Relaxed crystal structures

NiGe(BO3)2 (R-3), relaxed in HSE06:
{"group": "R-3", "cell": {"a": 4.559, "c": 14.281}, "sites": [["Ni", "3a", 0, 0, 0], ["Ge", "3b", 0, 0, 0.5], ["B", "6c", 0, 0, 0.2431], ["O", "18f", 0.0212, 0.3111, 0.2445]]}

NiVO4 (C2/m), relaxed in r2SCAN+U:
{"group": "C2/m", "cell": {"a": 8.191, "b": 5.478, "c": 5.961, "beta": 91.36}, "sites": [["Ni", "2a", 0, 0, 0], ["Ni", "2c", 0, 0, 0.5], ["V", "4i", 0.3543, 0, 0.2687], ["O", "4i", 0.2464, 0, 0.0365], ["O", "4i", 0.224, 0, 0.4822], ["O", "8j", 0.4817, 0.2671, 0.2703]]}
